Relaxed structures: Cm ScAl3N4(010) [wurtzite (11-20)] on I-42d CuAlS2(101)

2 cells of ScAl3N4(010) on 4 of CuAlS2(101), with [101] along [010]; the film is strained by +4.7% and +4.4% in the plane and −2.4% along its normal. The learned potential PET-MAD placed the film on the substrate, for up to three pairs of terminations. DFT then relaxed up to 6 Å on each side of the interface, with the rest of the substrate held and the rest of the film rigid, and the same atoms of each slab alone.

The strained slab of Cm ScAl3N4(010) [wurtzite (11-20)] alone (72 Al, 96 N and 24 Sc atoms), relaxed in r2SCAN+rVV10:
192
Lattice="-10.5544 0 0 0 -11.7037 0 0 0 30.72" pbc="T T F"
Sc -10.16 -9.732 6.584
Sc -10.16 -3.881 6.584
N -4.12 -11.542 6.709
N -4.12 -5.69 6.709
N -9.492 -11.586 6.95
N -6.832 -9.888 6.985
N -1.531 -9.844 7.011
N -9.492 -5.734 6.95
N -6.832 -4.037 6.985
N -1.531 -3.992 7.011
Al -2.359 -11.445 7.118
Al -5.019 -10.015 7.055
Al -2.359 -5.593 7.118
Al -5.019 -4.163 7.055
Al -7.705 -11.479 7.188
Al -7.706 -5.628 7.188
N -9.468 -8.609 8.185
Sc -4.869 -6.888 8.175
N -9.468 -2.757 8.185
Sc -4.869 -1.036 8.175
N -4.243 -8.899 8.337
Al -7.559 -8.752 8.329
N -1.672 -6.879 8.347
Al -10.187 -6.835 8.3
N -4.243 -3.047 8.337
Al -7.559 -2.9 8.329
Al -10.187 -0.983 8.3
N -1.672 -1.028 8.347
Al -2.291 -8.803 8.355
N -6.997 -6.877 8.38
Al -2.291 -2.951 8.355
N -6.997 -1.026 8.38
N -4.228 -11.615 9.837
Sc -10.191 -9.801 9.764
N -4.228 -5.763 9.837
Sc -10.191 -3.949 9.764
N -6.982 -9.824 9.93
Al -4.934 -9.828 9.921
N -1.762 -9.8 9.947
N -9.583 -5.985 9.932
N -6.982 -3.972 9.93
Al -4.934 -3.976 9.921
N -1.762 -3.948 9.947
N -9.582 -0.133 9.932
Al -7.641 -5.919 9.975
Al -2.295 -5.851 9.952
Al -7.641 -0.067 9.975
Al -2.295 0.001 9.952
N -9.533 -8.713 11.411
Sc -4.924 -6.884 11.42
N -9.533 -2.861 11.411
Sc -4.924 -1.032 11.42
N -4.317 -8.913 11.466
Al -2.369 -8.851 11.476
Al -7.603 -8.813 11.468
Al -10.226 -6.922 11.455
N -7.049 -6.908 11.484
N -1.713 -6.915 11.466
N -4.317 -3.061 11.466
Al -7.603 -2.961 11.468
Al -2.369 -3 11.476
Al -10.226 -1.071 11.455
N -7.049 -1.056 11.484
N -1.713 -1.064 11.466
N -4.242 -11.62 13.018
Sc -10.219 -9.821 13.018
N -6.99 -9.846 13.017
Al -4.954 -9.842 13.017
N -1.793 -9.826 13.018
N -9.602 -6.002 13.017
Al -7.662 -5.936 13.018
Al -2.315 -5.891 13.017
N -4.242 -5.769 13.018
Sc -10.219 -3.969 13.018
N -6.99 -3.994 13.017
Al -4.954 -3.99 13.017
N -1.793 -3.975 13.018
N -9.602 -0.15 13.017
Al -7.662 -0.084 13.018
Al -2.315 -0.04 13.017
N -4.325 -8.928 14.579
Al -2.384 -8.862 14.58
Al -7.593 -8.817 14.579
N -9.519 -8.695 14.58
Al -10.231 -6.916 14.579
N -7.07 -6.901 14.581
Sc -4.942 -6.895 14.58
N -1.713 -6.92 14.579
N -4.325 -3.076 14.579
Al -7.593 -2.966 14.579
Al -2.384 -3.01 14.58
N -9.519 -2.843 14.58
Al -10.231 -1.064 14.579
N -1.713 -1.068 14.579
N -7.07 -1.049 14.581
Sc -4.942 -1.043 14.58
N -4.242 -11.62 16.142
Sc -10.219 -9.821 16.142
N -6.99 -9.846 16.142
Al -4.954 -9.842 16.142
N -1.793 -9.826 16.143
N -9.602 -6.002 16.142
Al -7.662 -5.936 16.142
Al -2.315 -5.891 16.141
N -4.242 -5.769 16.142
Sc -10.219 -3.969 16.142
N -6.99 -3.994 16.142
Al -4.954 -3.99 16.142
N -1.793 -3.975 16.143
N -9.602 -0.15 16.142
Al -7.662 -0.084 16.142
Al -2.315 -0.04 16.141
N -4.325 -8.928 17.704
Al -2.384 -8.862 17.704
Al -7.593 -8.817 17.703
N -9.519 -8.695 17.704
Al -10.231 -6.916 17.704
N -7.07 -6.901 17.705
Sc -4.942 -6.895 17.704
N -1.713 -6.92 17.704
N -4.325 -3.076 17.704
Al -7.593 -2.966 17.703
Al -2.384 -3.01 17.704
N -9.519 -2.843 17.704
Al -10.231 -1.064 17.704
N -1.713 -1.068 17.704
N -7.07 -1.049 17.705
Sc -4.942 -1.043 17.704
N -4.242 -11.62 19.267
Sc -10.219 -9.821 19.267
N -6.99 -9.846 19.266
Al -4.954 -9.842 19.266
N -1.793 -9.826 19.267
N -9.602 -6.002 19.266
Al -7.662 -5.936 19.267
Al -2.315 -5.891 19.266
N -4.242 -5.769 19.267
Sc -10.219 -3.969 19.267
N -6.99 -3.994 19.266
Al -4.954 -3.99 19.266
N -1.793 -3.975 19.267
N -9.602 -0.15 19.266
Al -7.662 -0.084 19.267
Al -2.315 -0.04 19.266
N -4.321 -8.904 20.799
Al -7.585 -8.79 20.774
Al -2.377 -8.844 20.764
Al -10.215 -6.92 20.802
N -7.053 -6.882 20.787
N -1.71 -6.904 20.8
N -4.321 -3.052 20.799
Al -2.377 -2.993 20.764
Al -7.585 -2.939 20.774
Al -10.215 -1.068 20.802
N -1.71 -1.052 20.8
N -7.053 -1.03 20.787
N -9.513 -8.705 20.87
Sc -4.928 -6.865 20.907
N -9.513 -2.853 20.87
Sc -4.928 -1.013 20.907
Al -2.297 -11.695 22.39
N -6.965 -9.814 22.383
Al -4.921 -9.768 22.425
N -1.746 -9.82 22.353
N -9.536 -5.993 22.387
Al -7.581 -5.887 22.383
Al -2.297 -5.843 22.39
N -6.965 -3.962 22.383
N -1.746 -3.968 22.353
Al -4.921 -3.916 22.425
N -9.536 -0.141 22.387
Al -7.581 -0.036 22.383
N -4.21 -11.555 22.52
Sc -10.166 -9.827 22.528
N -4.21 -5.703 22.52
Sc -10.166 -3.975 22.528
Al -2.445 -8.584 23.558
Al -7.658 -8.53 23.618
Al -7.658 -2.678 23.618
Al -2.445 -2.732 23.558
Al -10.316 -7.112 23.658
N -1.578 -6.985 23.738
N -6.834 -6.928 23.735
Al -10.316 -1.26 23.658
N -6.834 -1.076 23.735
N -1.578 -1.133 23.738
N -4.231 -8.697 23.801
N -4.231 -2.845 23.801
N -9.422 -8.641 23.995
N -9.422 -2.789 23.995
Sc -4.895 -6.836 24.128
Sc -4.895 -0.984 24.128

The interface (104 Al, 32 Cu, 96 N, 64 S and 24 Sc atoms), relaxed in r2SCAN+rVV10:
320
Lattice="-10.5544 0 0 0 -11.7037 0 0 0 50.4" pbc="T T F"
S -9.227 -10.077 6.725
S -3.95 -10.077 6.725
S -6.588 -4.226 6.725
S -1.311 -4.226 6.725
S -9.247 -6.526 7.657
S -3.97 -6.526 7.657
S -6.609 -0.674 7.657
S -1.332 -0.674 7.657
Al -8.329 -8.5 7.883
Al -3.052 -8.5 7.883
Al -5.691 -2.648 7.883
Al -0.414 -2.648 7.883
Al -10.543 -10.731 8.363
Al -5.266 -10.731 8.363
Al -7.905 -4.879 8.363
Al -2.627 -4.879 8.363
S -6.504 -8.913 9.067
S -1.227 -8.913 9.067
S -9.143 -3.061 9.067
S -3.866 -3.061 9.067
Cu -10.398 -7.129 9.526
Cu -5.121 -7.129 9.526
Cu -7.759 -1.278 9.526
Cu -2.482 -1.278 9.526
S -9.264 -11.287 10.18
S -3.987 -11.287 10.18
S -6.626 -5.435 10.18
S -1.349 -5.435 10.18
Cu -7.958 -9.496 10.729
Cu -2.68 -9.496 10.729
Cu -5.319 -3.644 10.729
Cu -0.042 -3.644 10.729
S -9.222 -7.7 11.406
S -3.945 -7.7 11.406
S -6.584 -1.848 11.406
S -1.307 -1.848 11.406
Al -7.916 -5.949 11.954
Al -2.639 -5.949 11.954
Al -5.277 -0.097 11.954
Al 0 -0.097 11.954
S -6.562 -10.04 12.543
S -1.284 -10.04 12.543
S -9.2 -4.188 12.543
S -3.923 -4.188 12.543
Al -5.277 -8.28 13.132
Al 0 -8.28 13.132
Al -7.916 -2.428 13.132
Al -2.639 -2.428 13.132
S -6.596 -6.535 13.689
S -1.319 -6.535 13.689
S -9.235 -0.683 13.689
S -3.958 -0.683 13.689
Cu -7.916 -10.611 14.309
Cu -2.639 -10.611 14.309
Cu -5.277 -4.759 14.309
Cu 0 -4.759 14.309
S -9.27 -8.85 14.898
S -3.993 -8.85 14.898
S -6.631 -2.999 14.898
S -1.354 -2.999 14.898
Cu -7.916 -7.09 15.487
Cu -2.639 -7.09 15.487
Cu -5.277 -1.238 15.487
Cu 0 -1.238 15.487
S -6.596 -11.166 16.107
S -1.319 -11.166 16.107
S -9.235 -5.314 16.107
S -3.958 -5.314 16.107
Al -5.277 -9.421 16.664
Al 0 -9.421 16.664
Al -7.916 -3.569 16.664
Al -2.639 -3.569 16.664
S -6.562 -7.661 17.253
S -1.284 -7.661 17.253
S -9.2 -1.809 17.253
S -3.923 -1.809 17.253
Al -5.277 -5.9 17.842
Al 0 -5.9 17.842
Al -7.916 -0.048 17.842
Al -2.639 -0.048 17.842
S -9.235 -10.007 18.4
S -3.958 -10.007 18.4
S -6.596 -4.156 18.4
S -1.319 -4.156 18.4
Cu -7.916 -8.231 19.019
Cu -2.639 -8.231 19.019
Cu -5.277 -2.379 19.019
Cu 0 -2.379 19.019
S -9.278 -6.475 19.634
S -3.96 -6.441 19.611
S -6.598 -0.599 19.578
S -1.313 -0.603 19.559
Cu -5.289 -10.525 20.21
Cu -0.07 -10.484 20.18
Cu -7.842 -4.767 20.273
Cu -2.532 -4.737 20.288
S -9.194 -2.966 20.736
S -6.588 -8.726 20.793
S -3.926 -2.947 20.768
S -1.386 -8.757 20.904
Al -7.928 -1.201 21.291
Al -2.588 -1.224 21.299
Al -5.228 -7.025 21.376
Al -0.064 -6.99 21.397
S -9.179 -11.108 21.85
S -3.833 -11.128 21.873
S -6.429 -5.224 22.047
S -1.267 -5.265 22.118
Al -7.914 -9.371 22.509
Al -10.425 -3.538 22.545
Al -5.154 -3.373 22.601
Al -2.609 -9.433 22.727
S -1.241 -1.801 22.978
S -6.651 -1.75 23.046
S -9.262 -7.624 23.147
Cu -5.523 -11.545 23.187
S -3.983 -7.597 23.189
Cu -0.2 -11.552 23.302
Cu -8.228 -5.594 23.299
S -6.674 -9.969 24.215
S -9.277 -3.954 24.432
S -1.466 -10.185 24.486
S -4.101 -3.648 24.542
Cu -0.294 -8.206 24.594
Cu -5.647 -8.01 24.698
Cu -3.909 -5.959 24.745
Cu -2.187 -2.61 24.927
Cu -7.587 -2.692 25.061
Sc -7.115 -11.658 26.118
Sc -7.04 -5.686 26.145
N -1.045 -1.753 26.22
N -0.882 -7.516 26.292
N -6.459 -1.932 26.431
Al -1.947 -0.114 26.434
N -6.31 -7.631 26.502
Al -4.592 -1.915 26.522
N -3.783 -0.246 26.536
Al -9.767 -1.795 26.558
N -9.038 -0.134 26.573
Al -9.651 -7.529 26.749
N -3.597 -6.002 26.688
Al -1.772 -5.994 26.669
Al -4.509 -7.588 26.835
N -8.839 -5.949 26.827
N -6.371 -10.571 27.741
Sc -1.738 -8.826 27.719
N -6.32 -4.686 27.787
Sc -1.812 -2.914 27.767
Al -9.772 -10.789 27.911
Al -4.463 -10.778 27.865
N -1.174 -10.832 27.874
N -9.088 -8.854 27.94
Al -7.059 -8.803 27.857
Al -7.098 -2.927 27.899
N -3.854 -8.869 27.977
Al -9.728 -4.854 28.028
N -1.107 -4.913 27.98
Al -4.438 -4.816 27.974
N -9.137 -2.967 27.956
N -3.923 -2.972 27.96
Sc -7.124 -5.893 29.312
Sc -7.111 -0.017 29.34
N -1.127 -7.699 29.374
N -1.14 -1.826 29.399
N -6.471 -7.925 29.472
Al -9.747 -7.787 29.545
N -3.868 -5.922 29.517
Al -1.831 -5.904 29.518
N -6.492 -2.049 29.489
Al -4.546 -1.984 29.509
Al -9.763 -1.921 29.51
N -3.889 -0.057 29.496
N -9.233 -0.028 29.518
Al -1.857 -0.048 29.455
Al -4.534 -7.873 29.566
N -9.235 -5.889 29.59
Al -9.839 -10.788 31.045
Al -4.508 -10.754 31.033
N -1.234 -10.843 31.025
N -6.44 -10.641 30.981
N -9.175 -8.852 31.044
Al -7.131 -8.855 31.021
Sc -1.829 -8.819 30.983
Al -4.518 -4.889 31.046
N -6.447 -4.799 30.967
N -9.181 -2.989 31.039
Al -7.133 -3 31.02
N -3.965 -2.982 31.044
Sc -1.84 -2.952 30.988
N -3.951 -8.847 31.066
N -1.232 -4.984 31.054
Al -9.838 -4.918 31.08
N -6.515 -7.935 32.588
Al -4.574 -7.868 32.589
Al -9.782 -7.824 32.588
N -1.154 -7.701 32.589
N -9.26 -5.907 32.589
Sc -7.132 -5.901 32.589
N -3.903 -5.927 32.588
Al -1.867 -5.922 32.589
N -6.515 -2.083 32.588
Al -9.782 -1.972 32.588
Al -4.574 -2.016 32.589
N -1.154 -1.849 32.589
N -9.26 -0.055 32.589
N -3.903 -0.075 32.588
Al -1.867 -0.07 32.589
Sc -7.132 -0.049 32.589
N -1.237 -10.861 34.15
Al -9.851 -10.794 34.151
Al -4.505 -10.75 34.15
N -6.431 -10.627 34.151
N -9.18 -8.853 34.15
Al -7.144 -8.848 34.151
N -3.983 -8.833 34.152
Sc -1.855 -8.827 34.151
N -1.237 -5.009 34.15
Al -9.851 -4.942 34.151
Al -4.505 -4.898 34.15
N -6.431 -4.775 34.151
N -9.18 -3.001 34.15
Al -7.144 -2.996 34.151
N -3.983 -2.981 34.152
Sc -1.855 -2.975 34.151
N -6.515 -7.935 35.713
Al -4.574 -7.868 35.713
Al -9.782 -7.824 35.712
N -1.154 -7.701 35.713
N -9.26 -5.907 35.714
Sc -7.132 -5.901 35.713
N -3.903 -5.927 35.713
Al -1.867 -5.922 35.713
N -6.515 -2.083 35.713
Al -9.782 -1.972 35.712
Al -4.574 -2.016 35.713
N -1.154 -1.849 35.713
N -9.26 -0.055 35.714
N -3.903 -0.075 35.713
Al -1.867 -0.07 35.713
Sc -7.132 -0.049 35.713
N -1.237 -10.861 37.275
Al -9.851 -10.794 37.275
Al -4.505 -10.75 37.275
N -6.431 -10.627 37.275
N -9.18 -8.853 37.275
Al -7.144 -8.848 37.275
N -3.983 -8.833 37.276
Sc -1.855 -8.827 37.275
N -1.237 -5.009 37.275
Al -9.851 -4.942 37.275
Al -4.505 -4.898 37.275
N -6.431 -4.775 37.275
N -9.18 -3.001 37.275
Al -7.144 -2.996 37.275
N -3.983 -2.981 37.276
Sc -1.855 -2.975 37.275
N -6.515 -7.935 38.837
Al -4.574 -7.868 38.838
Al -9.782 -7.824 38.837
N -1.154 -7.701 38.838
N -9.26 -5.907 38.839
Sc -7.132 -5.901 38.838
N -3.903 -5.927 38.837
Al -1.867 -5.922 38.837
N -6.515 -2.083 38.837
Al -9.782 -1.972 38.837
Al -4.574 -2.016 38.838
N -1.154 -1.849 38.838
N -9.26 -0.055 38.839
N -3.903 -0.075 38.837
Al -1.867 -0.07 38.837
Sc -7.132 -0.049 38.838
Al -9.844 -10.777 40.335
Al -4.497 -10.723 40.345
Al -9.844 -4.925 40.335
Al -4.497 -4.871 40.345
N -1.234 -10.837 40.37
N -6.426 -10.637 40.441
Al -7.127 -8.852 40.373
N -9.177 -8.837 40.371
N -3.966 -8.814 40.358
N -1.234 -4.985 40.37
N -6.426 -4.785 40.441
N -9.177 -2.985 40.371
Al -7.127 -3 40.373
N -3.966 -2.963 40.358
Sc -1.841 -8.797 40.478
Sc -1.841 -2.945 40.478
N -9.213 -5.901 41.924
N -9.213 -0.049 41.924
Al -1.834 -11.701 41.996
N -6.448 -7.925 41.959
Al -9.764 -7.776 41.962
Al -4.493 -7.82 41.954
N -3.877 -5.895 41.955
Al -1.834 -5.849 41.996
N -6.448 -2.074 41.959
Al -4.493 -1.968 41.954
Al -9.764 -1.924 41.962
N -3.877 -0.043 41.955
N -1.122 -7.635 42.091
Sc -7.079 -5.907 42.099
N -1.122 -1.784 42.091
Sc -7.079 -0.056 42.099
Al -9.912 -10.516 43.129
Al -9.912 -4.665 43.129
Al -4.571 -10.462 43.19
Al -7.229 -9.044 43.229
Al -4.571 -4.611 43.19
Al -7.229 -3.193 43.229
N -9.045 -8.917 43.309
N -3.747 -8.86 43.307
N -9.045 -3.065 43.309
N -3.747 -3.009 43.307
N -1.143 -10.63 43.372
N -1.143 -4.778 43.372
N -6.334 -10.574 43.566
N -6.334 -4.722 43.566
Sc -1.808 -8.768 43.699
Sc -1.808 -2.916 43.699
